Relaxed surfaces of KAu11Ga20 (P-3m1)

Miller indices refer to the conventional cell with roughly a = 4.3 Å, c = 39.4 Å. A slab's termination, or an adsorbate's site, needn't be the most stable one. Unless it was free, the lattice is the bulk crystal's, which may come from another functional.

A (0001) slab (22 Au, 40 Ga and 2 K atoms), relaxed in r2SCAN+rVV10:
64
Lattice="4.2958 0 0 0 7.4405 0 0 0 54.872" pbc="T T F"
K 0 7.387 8.047
Au 0 2.506 10.114
Au 2.148 6.163 10.162
Ga 2.148 1.238 10.656
Ga 0 4.956 10.728
Ga 0 2.49 12.67
Ga 2.148 6.196 12.727
Au 2.148 1.251 13.357
Au 0 4.956 13.43
Ga 0 0.013 14.317
Ga 2.148 3.711 14.351
Ga 2.148 1.23 16.02
Ga 0 4.94 16.069
Au 0 7.427 16.927
Au 2.148 3.692 16.963
Ga 0 2.453 17.827
Ga 2.148 6.182 17.808
Ga 0 7.432 19.543
Ga 2.148 3.706 19.568
Au 2.148 6.192 20.439
Au 0 2.464 20.459
Ga 2.148 1.226 21.31
Ga 0 4.951 21.3
Ga 0 2.477 23.084
Ga 2.148 6.2 23.07
Au 2.148 1.236 23.941
Au 0 4.961 23.93
Ga 2.148 3.719 24.809
Ga 0 7.436 24.816
Ga 2.148 1.239 26.569
Ga 0 4.962 26.561
Au 2.148 3.722 27.432
Au 0 7.439 27.44
Ga 0 2.481 28.303
Ga 2.148 6.199 28.31
Ga 0 0.001 30.063
Ga 2.148 3.725 30.056
Au 0 2.484 30.931
Au 2.148 6.2 30.941
Ga 2.148 1.243 31.788
Ga 0 4.96 31.802
Ga 0 2.495 33.562
Ga 2.148 6.21 33.572
Au 2.148 1.256 34.413
Au 0 4.968 34.433
Ga 0 0.014 35.304
Ga 2.148 3.729 35.329
Ga 2.148 1.268 37.045
Ga 0 4.978 37.064
Au 0 0.028 37.909
Au 2.148 3.734 37.945
Ga 2.148 6.22 38.803
Ga 0 2.49 38.852
Ga 0 0.009 40.521
Ga 2.148 3.707 40.555
Au 2.148 6.205 41.442
Au 0 2.469 41.515
Ga 0 4.965 42.145
Ga 2.148 1.23 42.202
Ga 2.148 6.205 44.144
Ga 0 2.482 44.216
Au 0 4.998 44.71
Au 2.148 1.215 44.758
K 2.148 3.774 46.825

A (0001) slab (11 Au, 20 Ga and 1 K atoms), relaxed in r2SCAN+rVV10 with the first 25 atoms held:
32
Lattice="4.2958 0 0 -2.1479 3.7203 0 0 0 52.5048" pbc="T T F"
Ga 0 2.48 12.707
Au 2.148 1.24 13.381
Ga 0 0 14.328
Ga 2.148 1.24 16.035
Au 0 0 16.943
Ga 0 2.48 17.818
Ga 0 0 19.559
Au 0 2.48 20.454
Ga 2.148 1.24 21.303
Ga 0 2.48 23.082
Au 2.148 1.24 23.934
Ga 0 0 24.805
Ga 2.148 1.24 26.564
Au 0 0 27.436
Ga 0 2.48 28.307
Ga 0 0 30.067
Au 0 2.48 30.938
Ga 2.148 1.24 31.79
Ga 0 2.48 33.569
Au 2.148 1.24 34.418
Ga 0 0 35.313
Ga 2.148 1.24 37.054
Au 0 0 37.929
Ga 0 2.48 38.837
Ga 0 0 40.544
K 0 0 7.958
Au 0 2.48 10.129
Ga 2.148 1.24 10.681
Au 0 2.48 41.479
Ga 2.148 1.24 42.217
Ga 0 2.48 44.2
Au 2.148 1.24 44.758
